Relaxed structures: Fm-3m Cs2PbCl6(111) on R-3m Sb2Te3(0001)

1 cell of Cs2PbCl6(111) on 3 of Sb2Te3(0001), with [1-10] along [10-10]; the film is strained by +1.1% and +1.1% in the plane and −0.4% along its normal. The learned potential PET-MAD placed the film on the substrate, for up to three pairs of terminations. DFT then relaxed up to 6 Å on each side of the interface, with the rest of the substrate held and the rest of the film rigid, and the same atoms of each slab alone.

The interface (24 Cl, 8 Cs, 4 Pb, 18 Sb and 27 Te atoms), relaxed in r2SCAN+rVV10:
81
Lattice="0 7.4168 0 -6.4231 -3.7084 0 0 0 67.2" pbc="T T F"
Te -4.277 0 7.444
Te -6.418 3.709 7.444
Te -2.136 3.709 7.444
Sb -4.278 -2.469 9.135
Sb -6.419 1.239 9.135
Sb -2.137 1.239 9.135
Te -6.421 -1.234 11.107
Te -2.139 -1.234 11.107
Te -4.28 2.474 11.107
Sb -4.282 0 13.075
Sb 0 0 13.075
Sb -2.141 3.708 13.075
Te -4.282 -2.472 14.776
Te -2.141 1.236 14.776
Te 0 4.944 14.776
Te -2.141 -1.236 17.805
Te -4.282 2.472 17.805
Te 0 2.472 17.805
Sb -4.282 0 19.506
Sb 0 0 19.506
Sb -2.141 3.708 19.506
Te -4.282 -2.472 21.48
Te -2.141 1.236 21.48
Te 0 4.944 21.48
Sb -2.141 -1.236 23.453
Sb -4.282 2.472 23.453
Sb 0 2.472 23.453
Te -4.282 0 25.155
Te 0 0 25.155
Te -2.141 3.708 25.155
Te -4.282 -2.472 28.183
Te -2.141 1.236 28.183
Te 0 4.944 28.183
Sb -2.141 -1.236 29.885
Sb -4.282 2.472 29.885
Sb 0 2.472 29.885
Te -6.42 -3.701 31.85
Te -4.291 -0.002 31.852
Te -2.136 3.704 31.851
Sb -2.18 1.219 33.85
Sb -6.422 1.276 33.849
Sb -4.249 4.921 33.851
Te -0.003 2.47 35.463
Te -2.142 -1.232 35.574
Te -4.281 2.472 35.554
Cl -3.144 0.716 38.819
Cl -6.33 2.547 38.822
Cl -3.155 4.379 38.801
Cs -6.341 -1.147 39.208
Pb -4.206 2.553 40.27
Cs -2.064 -1.155 41.849
Cl -5.231 0.769 41.809
Cl -2.141 2.561 41.801
Cl -5.237 4.342 41.802
Cl -4.141 -1.166 44.825
Cl -1.03 0.661 44.83
Cs -4.199 2.561 44.808
Cl -1.001 4.475 44.829
Pb -2.06 -1.149 46.293
Cs -6.341 -1.149 47.775
Cl -3.114 0.648 47.757
Cl -6.399 2.577 47.756
Cl -3.083 4.454 47.756
Cl -5.283 -2.942 50.794
Cs -2.058 -1.148 50.773
Cl -5.312 0.661 50.795
Cl -2 2.542 50.79
Pb -6.342 -1.149 52.258
Cl -4.258 -1.132 53.721
Cl -0.942 0.746 53.721
Cs -4.2 2.559 53.74
Cl -0.973 4.356 53.722
Cs -6.336 -1.142 56.731
Cl -3.16 0.779 56.792
Cl -6.265 2.559 56.792
Cl -3.169 4.358 56.792
Pb -4.197 2.566 58.286
Cs -2.058 -1.144 59.601
Cl -5.245 0.75 59.714
Cl -2.104 2.569 59.716
Cl -5.249 4.379 59.714

The strained slab of Fm-3m Cs2PbCl6(111) alone (24 Cl, 8 Cs and 4 Pb atoms), relaxed in r2SCAN+rVV10:
36
Lattice="0 7.4168 0 -6.4231 -3.7084 0 0 0 34.56" pbc="T T F"
Cl -3.138 0.758 6.857
Cl -6.3 2.575 6.861
Cl -3.145 4.404 6.861
Cs -6.333 -1.134 6.977
Pb -4.194 2.577 8.275
Cs -2.054 -1.134 9.819
Cl -5.223 0.782 9.778
Cl -2.125 2.579 9.779
Cl -5.231 4.364 9.783
Cl -4.136 -1.164 12.829
Cl -1.024 0.664 12.834
Cs -4.194 2.563 12.812
Cl -0.995 4.478 12.832
Pb -2.054 -1.146 14.296
Cs -6.336 -1.146 15.779
Cl -3.109 0.65 15.761
Cl -6.394 2.58 15.759
Cl -3.077 4.457 15.759
Cl -5.277 -2.939 18.797
Cs -2.053 -1.145 18.777
Cl -5.307 0.664 18.799
Cl -1.994 2.545 18.794
Pb -6.336 -1.146 20.262
Cl -4.253 -1.129 21.724
Cl -0.936 0.748 21.724
Cs -4.195 2.562 21.744
Cl -0.968 4.359 21.726
Cs -6.331 -1.139 24.734
Cl -3.155 0.782 24.796
Cl -6.259 2.562 24.795
Cl -3.164 4.361 24.795
Pb -4.192 2.569 26.29
Cs -2.053 -1.141 27.604
Cl -5.239 0.753 27.718
Cl -2.098 2.572 27.72
Cl -5.244 4.382 27.718
